Relaxed surfaces of Zr2N (P42/mnm)

Miller indices refer to the conventional cell with roughly a = 5.4 Å, c = 3.3 Å. A slab's termination, or an adsorbate's site, needn't be the most stable one. Unless it was free, the lattice is the bulk crystal's, which may come from another functional.

A (311) slab (14 N and 28 Zr atoms), relaxed in r2SCAN with the first 16 atoms held:
42
Lattice="6.3424 0 0 1.1811 10.0439 0 0 0 25.4988" pbc="T T F"
N 5.803 9.5 10.682
Zr 4.702 1.72 10.824
Zr 2.552 6.964 10.966
N 4.352 5.666 11.442
Zr 6.152 4.368 11.918
Zr 4.003 9.611 12.06
N 2.902 1.832 12.202
Zr 2.981 4.096 12.344
Zr 7.174 9.339 12.486
N 2.632 8.041 12.962
Zr 4.432 6.743 13.439
Zr 1.101 1.943 13.58
N 1.181 4.207 13.722
Zr 1.261 6.471 13.864
Zr 4.273 1.67 14.006
N 6.073 0.372 14.482
Zr 2.645 2.769 7.521
N 2.776 4.861 7.777
Zr 5.997 2.147 8.04
Zr 3.049 6.909 7.959
N 1.462 0.999 8.367
Zr 4.437 9.92 8.905
Zr 1.029 4.902 9.062
N 1.294 7.185 9.067
Zr 1.335 9.429 9.346
Zr 4.2 4.535 9.513
N 6.036 3.29 9.906
Zr 1.552 2.053 10.438
Zr 5.688 7.241 10.394
Zr 2.757 9.147 14.937
Zr 5.646 4.305 15.007
N 5.797 6.568 15.311
Zr 5.942 8.814 15.355
Zr 2.444 3.954 15.519
N 4.32 2.748 16.081
Zr 6.16 1.543 16.37
Zr 3.968 6.749 16.532
N 4.214 8.926 16.61
Zr 3.148 0.929 16.943
Zr 0.76 5.967 17.056
N 2.699 5.151 17.408
Zr 4.324 3.979 17.864
